Relaxed structures from a DFT study of Ti(CH3CH(CH3)O)4 adsorbed on Si-terminated C54-TiSi2(111) precovered with 17.6 Ti per nm²

They can include metastable forms and reference structures, such as a clean host or a free molecule. Learned potentials proposed many of the starting structures, and made any amorphous part.

A slab (C12H28O4Si64Ti65, net moment 3.2 μB), relaxed in rev-vdW-DF2 with the first 40 atoms held:
173
Lattice="13.9682 0 0 -5.9337 13.0041 0 0 0 27.5" pbc="T T F"
Si 10.981 0.555 6
Si 1.509 2.181 6
Si 6.006 3.806 6
Si 10.502 5.432 6
Si 1.03 7.057 6
Si 5.526 8.683 6
Si -3.946 10.308 6
Si 0.551 11.934 6
Si 8.08 1.548 6.934
Si -1.392 3.174 6.934
Si 3.104 4.799 6.934
Si 7.601 6.425 6.934
Si -1.871 8.05 6.934
Si 2.625 9.676 6.934
Si 7.122 11.301 6.934
Si -2.35 12.927 6.934
Ti 13.449 0.798 7.256
Ti 3.977 2.423 7.256
Ti 8.473 4.049 7.256
Ti -0.999 5.674 7.256
Ti 3.498 7.3 7.256
Ti 7.994 8.925 7.256
Ti -1.478 10.551 7.256
Ti 3.019 12.176 7.256
Ti 6.051 0.165 8.19
Ti 10.548 1.791 8.19
Ti 1.076 3.416 8.19
Ti 5.572 5.042 8.19
Ti 10.068 6.667 8.19
Ti 0.597 8.293 8.19
Ti 5.093 9.918 8.19
Ti -4.379 11.544 8.19
Si 1.948 1.04 8.512
Si 6.445 2.666 8.512
Si 10.941 4.291 8.512
Si 1.469 5.917 8.512
Si 5.965 7.542 8.512
Si -3.506 9.168 8.512
Si 0.99 10.793 8.512
Si 5.486 12.419 8.512
Si 8.508 0.412 9.433
Si 13.003 2.033 9.435
Si 3.534 3.66 9.435
Si 8.026 5.282 9.431
Si -1.443 6.912 9.432
Si 3.046 8.538 9.428
Si 7.549 10.16 9.426
Si -1.92 11.787 9.433
Si 4.349 1.25 9.732
Si 8.847 2.872 9.721
Si -0.645 4.502 9.71
Si 3.867 6.126 9.714
Si 8.369 7.742 9.716
Si -1.117 9.376 9.722
Si 3.379 11.002 9.709
Si 7.877 12.63 9.716
Si 10.9 0.68 10.733
Si 1.417 2.325 10.732
Si 5.911 3.927 10.726
Si 10.405 5.55 10.722
Si 0.906 7.203 10.749
Si 5.428 8.791 10.72
Si -4.031 10.428 10.734
Si 0.443 12.076 10.743
Ti 6.817 1.563 11.027
Ti 11.309 3.186 11.018
Ti 1.817 4.837 10.983
Ti 6.337 6.43 11.017
Ti -3.129 8.051 11.025
Ti 1.338 9.703 11.005
Ti 5.835 11.303 10.988
Ti -3.622 12.942 11.004
Ti 3.349 7.353 11.848
Ti 7.865 8.971 11.843
Ti 13.35 0.852 11.881
Ti 3.856 2.483 11.877
Ti 8.349 4.105 11.856
Ti -1.131 5.743 11.858
Ti -1.587 10.627 11.855
Ti 2.905 12.238 11.851
Si -0.177 3.349 12.346
Si 4.375 4.974 12.34
Si 3.857 9.825 12.309
Si 8.311 11.436 12.311
Si 4.875 0.101 12.446
Si 9.368 1.704 12.366
Si 8.89 6.572 12.36
Si -0.629 8.211 12.438
Si 1.688 1.455 13.21
Si -3.777 9.491 13.25
Si 6.153 2.984 13.283
Si 10.715 4.638 13.289
Si 1.161 6.338 13.338
Si 5.667 7.847 13.264
Si 0.741 11.176 13.327
Si 5.305 12.792 13.303
Ti 2.181 3.985 13.491
Ti -3.296 12.058 13.513
Ti 6.716 5.499 13.645
Ti 1.731 8.852 13.564
Ti 6.186 10.408 13.556
Ti 7.239 0.686 13.652
Ti 11.736 2.286 13.665
Ti -2.727 7.166 13.708
Ti 8.639 3.215 14.328
Ti 3.587 6.468 14.325
Ti 8.066 8.033 14.291
Ti 3.229 11.341 14.308
Ti 4.053 1.56 14.442
Ti -0.84 4.892 14.362
Ti -1.439 9.809 14.411
Ti 7.777 12.904 14.378
Ti 0.205 2.6 14.942
Ti 4.535 4.184 14.923
Ti 9.113 5.797 14.947
Ti 4.126 9.063 14.922
Ti 8.543 10.561 14.884
Ti 9.618 0.933 14.962
Ti -0.229 7.617 15.142
Ti -0.74 12.284 15.088
Ti 6.426 2.143 15.698
Ti 11.011 3.632 15.701
Ti 1.531 5.191 15.693
Ti 5.963 6.842 15.697
Ti 5.571 11.744 15.674
Ti -3.576 8.634 15.818
Ti 1.038 10.184 15.783
Ti -3.303 11.892 16.041
O 0.245 8.577 17.027
Ti -1.409 9.946 17.109
O -0.028 11.55 17.059
H 7.371 0.796 17.216
H 9.952 6.998 17.292
H 5.564 1.247 17.418
H 3 8.2 17.494
H 0.214 6.041 17.559
H 2.046 6.236 17.615
O -2.782 8.613 17.697
H -1.831 6.085 17.804
O -2.675 11.375 17.842
C 6.477 0.798 17.887
C 1.073 6.494 18.096
C 10.516 7.455 18.177
C 0.957 8.021 18.176
H 2.366 9.709 18.201
C 0.183 12.366 18.249
H -4.845 12.914 18.244
C 2.356 8.615 18.289
C -2.464 6.402 18.646
H 2.211 11.741 18.703
H 6.722 1.38 18.788
H 8.74 8.529 18.802
H -4.291 10.567 18.834
H -0.794 12.393 18.759
H 10.972 5.517 19.029
C -3.531 11.351 19.002
H 1.108 6.043 19.1
H 0.354 8.285 19.068
C -4.226 12.701 19.133
H 2.449 0.504 19.244
C 9.463 7.811 19.216
C 1.219 11.762 19.181
H 2.804 8.356 19.262
H -1.834 6.809 19.454
H 8.912 6.906 19.514
H 0.936 10.743 19.483
H -4.893 12.711 20.009
H 9.934 8.245 20.111
H -2.177 10.047 20.094
H 1.294 12.371 20.095
C -2.72 10.994 20.242
H -1.993 11.786 20.481
H -3.385 10.869 21.11

A slab (C12H28O4Si64Ti65, net moment 3.7 μB), relaxed in rev-vdW-DF2 with the first 40 atoms held:
173
Lattice="13.9682 0 0 -5.9337 13.0041 0 0 0 27.5" pbc="T T F"
Si 10.981 0.555 6
Si 1.509 2.181 6
Si 6.006 3.806 6
Si 10.502 5.432 6
Si 1.03 7.057 6
Si 5.526 8.683 6
Si -3.946 10.308 6
Si 0.551 11.934 6
Si 8.08 1.548 6.934
Si -1.392 3.174 6.934
Si 3.104 4.799 6.934
Si 7.601 6.425 6.934
Si -1.871 8.05 6.934
Si 2.625 9.676 6.934
Si 7.122 11.301 6.934
Si -2.35 12.927 6.934
Ti 13.449 0.798 7.256
Ti 3.977 2.423 7.256
Ti 8.473 4.049 7.256
Ti -0.999 5.674 7.256
Ti 3.498 7.3 7.256
Ti 7.994 8.925 7.256
Ti -1.478 10.551 7.256
Ti 3.019 12.176 7.256
Ti 6.051 0.165 8.19
Ti 10.548 1.791 8.19
Ti 1.076 3.416 8.19
Ti 5.572 5.042 8.19
Ti 10.068 6.667 8.19
Ti 0.597 8.293 8.19
Ti 5.093 9.918 8.19
Ti -4.379 11.544 8.19
Si 1.948 1.04 8.512
Si 6.445 2.666 8.512
Si 10.941 4.291 8.512
Si 1.469 5.917 8.512
Si 5.965 7.542 8.512
Si -3.506 9.168 8.512
Si 0.99 10.793 8.512
Si 5.486 12.419 8.512
Si 8.511 0.408 9.428
Si 13.001 2.034 9.431
Si 3.53 3.663 9.428
Si 8.029 5.286 9.43
Si -1.441 6.912 9.433
Si 3.055 8.535 9.435
Si 7.539 10.166 9.436
Si -1.925 11.783 9.432
Si 4.34 1.246 9.71
Si 8.842 2.868 9.714
Si -0.63 4.499 9.721
Si 3.863 6.125 9.718
Si 8.364 7.749 9.718
Si -1.105 9.373 9.726
Si 3.401 10.997 9.72
Si 7.873 12.626 9.727
Si 10.895 0.666 10.743
Si 1.409 2.315 10.726
Si 5.916 3.936 10.726
Si 10.416 5.554 10.717
Si 0.926 7.189 10.734
Si 5.411 8.81 10.71
Si 0.463 12.053 10.714
Si -4.055 10.439 10.757
Ti 6.805 1.561 10.996
Ti 11.301 3.181 11.008
Ti 1.834 4.82 11.012
Ti 6.326 6.442 11.003
Ti -3.137 8.064 11.019
Ti 1.369 9.688 11.024
Ti -3.629 12.947 10.992
Ti 5.868 11.308 11.074
Ti 3.85 2.49 11.844
Ti 8.358 4.107 11.846
Ti 7.839 8.985 11.849
Ti 2.906 12.237 11.843
Ti 13.32 0.863 11.875
Ti -1.116 5.749 11.858
Ti 3.362 7.359 11.858
Ti -1.61 10.605 11.86
Si 4.835 0.082 12.316
Si 9.324 1.699 12.342
Si 4.367 4.959 12.349
Si 8.876 6.58 12.322
Si -0.137 3.338 12.354
Si -0.595 8.224 12.398
Si 3.959 9.804 12.417
Si 8.328 11.447 12.404
Si 0.696 11.117 13.244
Si 1.685 1.412 13.268
Si 6.196 3.013 13.274
Si 10.702 4.637 13.271
Si 1.216 6.277 13.303
Si 5.681 7.887 13.285
Si -3.755 9.498 13.297
Si 5.245 12.713 13.391
Ti 7.185 0.657 13.586
Ti 11.683 2.28 13.615
Ti 2.229 3.925 13.623
Ti 6.734 5.538 13.586
Ti -2.746 7.165 13.628
Ti -3.252 12.066 13.554
Ti 1.765 8.793 13.666
Ti 6.301 10.346 13.894
Ti 3.097 11.352 14.248
Ti 4.131 1.594 14.297
Ti 8.62 3.211 14.312
Ti -0.846 4.848 14.328
Ti 3.646 6.453 14.33
Ti 8.124 8.077 14.265
Ti -1.373 9.712 14.383
Ti 7.695 12.978 14.379
Ti 9.114 5.809 14.922
Ti -0.854 12.321 14.904
Ti 9.541 0.925 14.956
Ti 0.117 2.577 14.958
Ti 4.636 4.19 14.951
Ti -0.357 7.452 14.992
Ti 8.787 10.7 14.988
Ti 4.197 9.08 15.079
Ti 2.021 0.456 15.668
Ti 6.488 1.972 15.678
Ti 10.983 3.634 15.683
Ti 1.524 5.255 15.703
Ti 1.052 10.279 15.69
Ti 6.045 6.959 15.754
Ti -3.667 8.526 15.798
Ti 5.312 11.655 15.961
Ti 6.851 9.646 16.794
O 9.053 9.904 16.949
O 4.657 9.706 16.959
H -2.919 11.832 17.127
H 2.36 11.042 17.395
H 7.114 5.056 17.541
O 6.747 7.728 17.483
H 1.932 9.229 17.455
H 11.537 0.979 17.59
H -2.316 9.458 17.698
O 6.368 11.424 17.7
H -4.542 12.505 17.67
H 8.638 6.989 17.841
C -3.695 11.834 17.926
C 2.43 10.088 17.966
C -4.227 10.419 18.126
H 3.594 7.58 18.245
C 3.899 9.721 18.194
C 7.643 7.011 18.349
H 7.672 12.883 18.367
C 7.154 5.577 18.515
C -3.108 9.446 18.479
C 11.587 0.542 18.605
H -3.497 8.418 18.595
C 6.698 12.436 18.653
H 4.359 10.504 18.825
H 10.591 0.153 18.875
C 3.984 8.376 18.902
H 1.921 10.231 18.932
H 9.004 10.444 18.946
H -3.233 12.214 18.85
H 6.148 5.564 18.964
H 7.839 5.006 19.16
H 5.019 8.126 19.156
H 11.847 1.354 19.304
H -2.614 9.721 19.424
H 8.033 8.775 19.569
C 7.775 7.714 19.694
H 3.384 8.401 19.825
H 7.508 11.011 20.102
C 6.789 11.841 20.055
H 8.567 7.241 20.294
H 6.835 7.655 20.264
H 5.807 11.456 20.372
H 7.107 12.608 20.776

A slab (C12H28O4Si64Ti65, net moment 4 μB), relaxed in rev-vdW-DF2 with the first 40 atoms held:
173
Lattice="13.9682 0 0 -5.9337 13.0041 0 0 0 27.5" pbc="T T F"
Si 10.981 0.555 6
Si 1.509 2.181 6
Si 6.006 3.806 6
Si 10.502 5.432 6
Si 1.03 7.057 6
Si 5.526 8.683 6
Si -3.946 10.308 6
Si 0.551 11.934 6
Si 8.08 1.548 6.934
Si -1.392 3.174 6.934
Si 3.104 4.799 6.934
Si 7.601 6.425 6.934
Si -1.871 8.05 6.934
Si 2.625 9.676 6.934
Si 7.122 11.301 6.934
Si -2.35 12.927 6.934
Ti 13.449 0.798 7.256
Ti 3.977 2.423 7.256
Ti 8.473 4.049 7.256
Ti -0.999 5.674 7.256
Ti 3.498 7.3 7.256
Ti 7.994 8.925 7.256
Ti -1.478 10.551 7.256
Ti 3.019 12.176 7.256
Ti 6.051 0.165 8.19
Ti 10.548 1.791 8.19
Ti 1.076 3.416 8.19
Ti 5.572 5.042 8.19
Ti 10.068 6.667 8.19
Ti 0.597 8.293 8.19
Ti 5.093 9.918 8.19
Ti -4.379 11.544 8.19
Si 1.948 1.04 8.512
Si 6.445 2.666 8.512
Si 10.941 4.291 8.512
Si 1.469 5.917 8.512
Si 5.965 7.542 8.512
Si -3.506 9.168 8.512
Si 0.99 10.793 8.512
Si 5.486 12.419 8.512
Si 8.507 0.411 9.427
Si 13.005 2.03 9.435
Si 3.532 3.653 9.434
Si 8.024 5.298 9.42
Si -1.443 6.913 9.428
Si 3.059 8.535 9.432
Si 7.545 10.168 9.436
Si -1.927 11.785 9.433
Si 4.34 1.244 9.724
Si 8.835 2.872 9.705
Si -0.63 4.492 9.713
Si 3.859 6.118 9.716
Si 8.361 7.76 9.72
Si -1.112 9.376 9.72
Si 3.39 10.998 9.714
Si 7.894 12.627 9.735
Si 10.893 0.676 10.733
Si 1.429 2.29 10.739
Si 5.898 3.936 10.734
Si 10.407 5.563 10.711
Si 0.952 7.182 10.737
Si 5.426 8.816 10.722
Si -4.064 10.437 10.738
Si 0.439 12.067 10.731
Ti 6.803 1.571 11.002
Ti 11.298 3.186 10.997
Ti 1.834 4.8 11.012
Ti 6.322 6.444 11.005
Ti -3.145 8.072 11.005
Ti 1.354 9.697 10.992
Ti 5.852 11.319 11.042
Ti -3.601 12.931 11.044
Ti 8.334 4.126 11.826
Ti -1.119 5.737 11.84
Ti 2.883 12.243 11.832
Ti 13.317 0.846 11.877
Ti 3.87 2.472 11.877
Ti 3.401 7.366 11.855
Ti 7.858 9.002 11.863
Ti -1.624 10.605 11.864
Si 9.334 1.708 12.319
Si -0.131 3.319 12.333
Si 8.856 6.597 12.333
Si -0.628 8.21 12.331
Si 4.842 0.051 12.415
Si 4.346 4.948 12.362
Si 3.907 9.857 12.367
Si 8.39 11.464 12.416
Si 10.705 4.66 13.229
Si 1.69 1.346 13.3
Si 6.181 3.002 13.343
Si 1.24 6.218 13.27
Si 5.716 7.909 13.292
Si -3.772 9.527 13.307
Si 0.691 11.092 13.274
Si 5.179 12.762 13.356
Ti 1.751 8.745 13.523
Ti 7.21 0.664 13.568
Ti 11.69 2.295 13.602
Ti 2.238 3.87 13.646
Ti 6.71 5.552 13.595
Ti -2.752 7.172 13.599
Ti 6.22 10.428 13.687
Ti -3.206 12.027 13.733
Ti 8.649 3.282 14.217
Ti -0.832 4.826 14.293
Ti 3.66 6.445 14.339
Ti 8.147 8.091 14.32
Ti -1.347 9.687 14.339
Ti 4.128 1.577 14.362
Ti 3.014 11.359 14.357
Ti 7.626 12.945 14.394
Ti 0.096 2.55 14.943
Ti 9.109 5.838 14.928
Ti -0.367 7.388 14.916
Ti 4.099 9.057 14.936
Ti 9.5 1.025 14.984
Ti 4.648 4.17 14.997
Ti 8.612 10.678 15.01
Ti -0.612 12.312 15.09
Ti 10.967 3.729 15.633
Ti 1.949 0.443 15.722
Ti 1.512 5.211 15.69
Ti 6.023 6.902 15.69
Ti -3.464 8.488 15.699
Ti 6.664 1.755 15.813
Ti 1.074 9.897 15.775
Ti 5.196 11.813 15.855
O 8.568 1.259 16.907
Ti 2.346 12.184 16.882
O 0.279 12.936 16.921
H -2.291 12.372 17.203
H 11.031 2.041 17.322
H 1.184 8.461 17.262
O 4.247 11.967 17.645
H 10.25 3.686 17.683
H 7.869 3.77 17.687
O 1.552 10.489 17.65
H 3.636 8.823 17.775
C 10.359 2.62 17.994
C 5.431 0.176 18.133
H 5.089 1.234 18.065
C 8.978 1.964 18.108
C 1.517 9.149 18.13
H -1.445 11.228 18.249
H 6.875 11.998 18.177
C -1.731 12.286 18.156
C 7.931 3.007 18.482
H 6.933 2.566 18.626
C 2.88 8.627 18.554
H 2.836 7.538 18.7
H -0.53 9.295 18.828
H 5.02 10.428 18.786
H 9.049 1.2 18.902
C 4.86 11.519 18.875
H 10.852 2.663 18.979
C 6.217 12.195 19.041
H -2.399 12.557 18.989
H 12.033 0.282 19.132
C 0.452 8.98 19.205
H 7.177 0.564 19.402
H 8.21 3.512 19.422
C 0.319 12.976 19.399
H 0.383 7.922 19.501
H 3.202 9.098 19.494
H 0.58 11.916 19.517
H 2.942 11.376 19.896
H 6.724 11.819 19.943
H 0.708 9.575 20.095
C 3.95 11.778 20.07
H 5.66 0.281 20.273
H 3.87 12.856 20.278
H 4.362 11.294 20.969

A slab (C12H28O4Si64Ti65, net moment 3.8 μB), relaxed in rev-vdW-DF2 with the first 40 atoms held:
173
Lattice="13.9682 0 0 -5.9337 13.0041 0 0 0 27.5" pbc="T T F"
Si 10.981 0.555 6
Si 1.509 2.181 6
Si 6.006 3.806 6
Si 10.502 5.432 6
Si 1.03 7.057 6
Si 5.526 8.683 6
Si -3.946 10.308 6
Si 0.551 11.934 6
Si 8.08 1.548 6.934
Si -1.392 3.174 6.934
Si 3.104 4.799 6.934
Si 7.601 6.425 6.934
Si -1.871 8.05 6.934
Si 2.625 9.676 6.934
Si 7.122 11.301 6.934
Si -2.35 12.927 6.934
Ti 13.449 0.798 7.256
Ti 3.977 2.423 7.256
Ti 8.473 4.049 7.256
Ti -0.999 5.674 7.256
Ti 3.498 7.3 7.256
Ti 7.994 8.925 7.256
Ti -1.478 10.551 7.256
Ti 3.019 12.176 7.256
Ti 6.051 0.165 8.19
Ti 10.548 1.791 8.19
Ti 1.076 3.416 8.19
Ti 5.572 5.042 8.19
Ti 10.068 6.667 8.19
Ti 0.597 8.293 8.19
Ti 5.093 9.918 8.19
Ti -4.379 11.544 8.19
Si 1.948 1.04 8.512
Si 6.445 2.666 8.512
Si 10.941 4.291 8.512
Si 1.469 5.917 8.512
Si 5.965 7.542 8.512
Si -3.506 9.168 8.512
Si 0.99 10.793 8.512
Si 5.486 12.419 8.512
Si 8.508 0.404 9.434
Si 13.002 2.041 9.424
Si 3.533 3.662 9.429
Si 8.029 5.285 9.434
Si -1.449 6.912 9.435
Si 3.049 8.535 9.431
Si 7.547 10.164 9.429
Si -1.919 11.784 9.432
Si 4.348 1.245 9.715
Si 8.833 2.869 9.715
Si -0.63 4.505 9.721
Si 3.867 6.122 9.719
Si 8.364 7.749 9.723
Si -1.111 9.372 9.722
Si 3.387 10.998 9.722
Si 7.874 12.624 9.71
Si 10.884 0.677 10.737
Si 1.414 2.316 10.712
Si 5.919 3.929 10.734
Si 10.388 5.562 10.734
Si 0.919 7.18 10.742
Si 5.427 8.805 10.727
Si -4.03 10.437 10.741
Si 0.468 12.052 10.729
Ti 6.811 1.554 11.015
Ti 11.294 3.192 10.995
Ti 1.839 4.819 11.011
Ti 6.333 6.438 11.013
Ti -3.141 8.063 11.039
Ti 1.354 9.682 11.013
Ti 5.849 11.314 11.01
Ti -3.626 12.947 10.987
Ti 13.32 0.88 11.834
Ti 3.853 2.486 11.846
Ti 8.358 4.11 11.86
Ti -1.146 5.739 11.863
Ti 3.361 7.357 11.857
Ti 7.866 8.998 11.854
Ti -1.589 10.605 11.861
Ti 2.908 12.223 11.873
Si 4.859 0.081 12.339
Si 9.317 1.691 12.345
Si -0.123 3.353 12.339
Si 4.366 4.959 12.348
Si 8.363 11.477 12.328
Si 8.864 6.593 12.39
Si -0.638 8.197 12.383
Si 3.884 9.818 12.365
Si 1.696 1.408 13.24
Si 6.204 2.973 13.282
Si 10.679 4.645 13.302
Si 1.183 6.252 13.291
Si 5.684 7.829 13.285
Si -3.759 9.498 13.319
Si 0.744 11.127 13.292
Si 5.253 12.723 13.323
Ti 11.685 2.291 13.547
Ti 2.229 3.91 13.62
Ti 6.729 5.49 13.611
Ti 1.734 8.784 13.628
Ti 6.258 10.361 13.629
Ti -3.231 12.062 13.554
Ti 7.22 0.628 13.651
Ti -2.778 7.163 13.696
Ti 4.13 1.579 14.311
Ti 8.639 3.18 14.326
Ti -0.871 4.837 14.334
Ti 3.594 6.438 14.323
Ti 7.68 13.001 14.284
Ti 8.04 8.112 14.377
Ti -1.327 9.697 14.362
Ti 3.187 11.306 14.357
Ti 0.095 2.579 14.925
Ti 4.62 4.163 14.943
Ti 8.716 10.741 14.921
Ti -0.862 12.3 14.938
Ti 9.639 0.904 14.971
Ti 9.086 5.783 14.971
Ti -0.366 7.434 14.991
Ti 4.136 9.012 14.958
Ti 1.976 0.481 15.64
Ti 6.495 1.98 15.699
Ti 11.018 3.555 15.674
Ti 1.504 5.229 15.703
Ti 1.016 10.147 15.7
Ti 5.964 6.842 15.789
Ti 5.701 11.53 15.806
Ti -3.694 8.648 15.91
H 10.263 5.566 16.816
O -4.706 10.338 16.84
Ti 7.654 8.937 17.016
H -3.34 11.845 17.088
H 8.446 5.535 17.175
O 6.267 10.444 17.428
C 9.467 5.556 17.616
O 6.465 7.4 17.646
O 9.401 7.989 17.683
C -4.018 11.233 17.75
H -5.675 12.632 17.801
H 3.578 10.319 17.975
H 4.841 5.289 18.079
H -2.129 6.906 18.09
H -2.343 9.892 18.121
H 4.649 12.538 18.141
H 9.583 4.633 18.206
C 9.701 6.819 18.444
H 4.435 8.825 18.428
C -4.996 12.116 18.501
C 4.274 9.875 18.707
C -3.076 10.492 18.685
C 5.586 10.653 18.689
H 7.122 5.867 18.854
C 4.988 5.953 18.947
C 6.342 6.65 18.878
C -2.825 6.862 18.945
C 5.333 12.142 18.916
H 6.261 12.727 18.89
H 4.165 6.683 18.954
H -4.448 12.869 19.089
H 8.366 11.513 19.195
H 9.026 6.795 19.318
H -2.514 11.227 19.282
H -3.638 9.833 19.363
H -2.595 5.955 19.526
H 6.254 10.281 19.489
H -2.653 7.737 19.585
H 3.807 9.912 19.704
H 4.927 5.342 19.861
H 4.846 12.3 19.892
H 7.5 8.139 19.977
C 6.584 7.537 20.094
H 5.738 8.215 20.265
H 6.706 6.913 20.992
